Relaxed crystal structures

MgZn7O8 (Cm), relaxed in r2SCAN:
{"group": "Cm", "cell": {"a": 10.398, "b": 6.478, "c": 7.649, "beta": 132.82}, "sites": [["Mg", "2a", 0, 0, 0], ["Zn", "2a", 0.0854, 0, 0.6678], ["Zn", "2a", 0.5023, 0, 0.0019], ["Zn", "2a", 0.5832, 0, 0.6656], ["Zn", "4b", 0.2499, 0.2514, 0.4994], ["Zn", "4b", 0.3349, 0.2482, 0.167], ["O", "2a", 0.1894, 0, 0.9999], ["O", "2a", 0.2754, 0, 0.6672], ["O", "2a", 0.6926, 0, 0.0006], ["O", "2a", 0.775, 0, 0.6682], ["O", "4b", 0.0245, 0.2493, 0.166], ["O", "4b", 0.441, 0.2505, 0.5001]]}

Zn2HfO4 (C2/m), relaxed in r2SCAN:
{"group": "C2/m", "cell": {"a": 11.036, "b": 3.248, "c": 5.208, "beta": 107.43}, "sites": [["Zn", "4i", 0.3345, 0, 0.4068], ["Hf", "2a", 0, 0, 0], ["O", "4i", 0.1448, 0, 0.3671], ["O", "4i", 0.4151, 0, 0.1344]]}

Zn2HfO4 (P4122), relaxed in r2SCAN:
{"group": "P4_122", "cell": {"a": 6.172, "c": 8.61}, "sites": [["Zn", "4a", 0, 0.2224, 0], ["Hf", "4b", 0.5, 0.2278, 0], ["Zn", "4c", 0.2557, 0.2557, 0.375], ["O", "8d", 0.9928, 0.746, 0.257], ["O", "8d", 0.5212, 0.2592, 0.2404]]}

MgCdZn2O4 (I-42m), relaxed in r2SCAN:
{"group": "I-42m", "cell": {"a": 4.715, "c": 9.195}, "sites": [["Mg", "2a", 0, 0, 0], ["Cd", "2b", 0, 0, 0.5], ["Zn", "4d", 0, 0.5, 0.25], ["O", "8i", 0.2293, 0.2293, 0.1334]]}

MgCdZn2O4 (Pm), relaxed in r2SCAN:
{"group": "Pm", "cell": {"a": 5.806, "b": 3.313, "c": 5.337, "beta": 89.77}, "sites": [["Mg", "1a", 0, 0, 0], ["Zn", "1b", 0.5179, 0.5, -0.0036], ["Cd", "1a", 0.3399, 0, 0.5014], ["Zn", "1b", 0.8455, 0.5, 0.5028], ["O", "1a", 0.9869, 0, 0.3706], ["O", "1b", 0.5387, 0.5, 0.3621], ["O", "1a", 0.3375, 0, 0.9156], ["O", "1b", 0.8452, 0.5, 0.8754]]}

CdZn7O8 (Cm), relaxed in r2SCAN:
{"group": "Cm", "cell": {"a": 10.565, "b": 6.549, "c": 7.746, "beta": 132.73}, "sites": [["Cd", "2a", 0, 0, 0], ["Zn", "2a", 0.0879, 0, 0.669], ["Zn", "2a", 0.5005, 0, 0.0089], ["Zn", "2a", 0.5755, 0, 0.6711], ["Zn", "4b", 0.2506, 0.2523, 0.5075], ["Zn", "4b", 0.3365, 0.2514, 0.1784], ["O", "2a", 0.2074, 0, 1.0043], ["O", "2a", 0.2786, 0, 0.6735], ["O", "2a", 0.6911, 0, 0.0086], ["O", "2a", 0.7505, 0, 0.649], ["O", "4b", 0.0264, 0.2647, 0.1867], ["O", "4b", 0.4392, 0.2537, 0.5087]]}

HgZn3O4 (Pm), relaxed in r2SCAN:
{"group": "Pm", "cell": {"a": 5.873, "b": 3.271, "c": 5.434, "beta": 88.84}, "sites": [["Zn", "1a", 0, 0, 0], ["Zn", "1b", 0.5189, 0.5, 1.0025], ["Hg", "1a", 0.3228, 0, 0.5113], ["Zn", "1b", 0.8386, 0.5, 0.5047], ["O", "1a", 0.9758, 0, 0.3628], ["O", "1b", 0.5439, 0.5, 0.3579], ["O", "1a", 0.3374, 0, 0.9273], ["O", "1b", 0.8427, 0.5, 0.87]]}
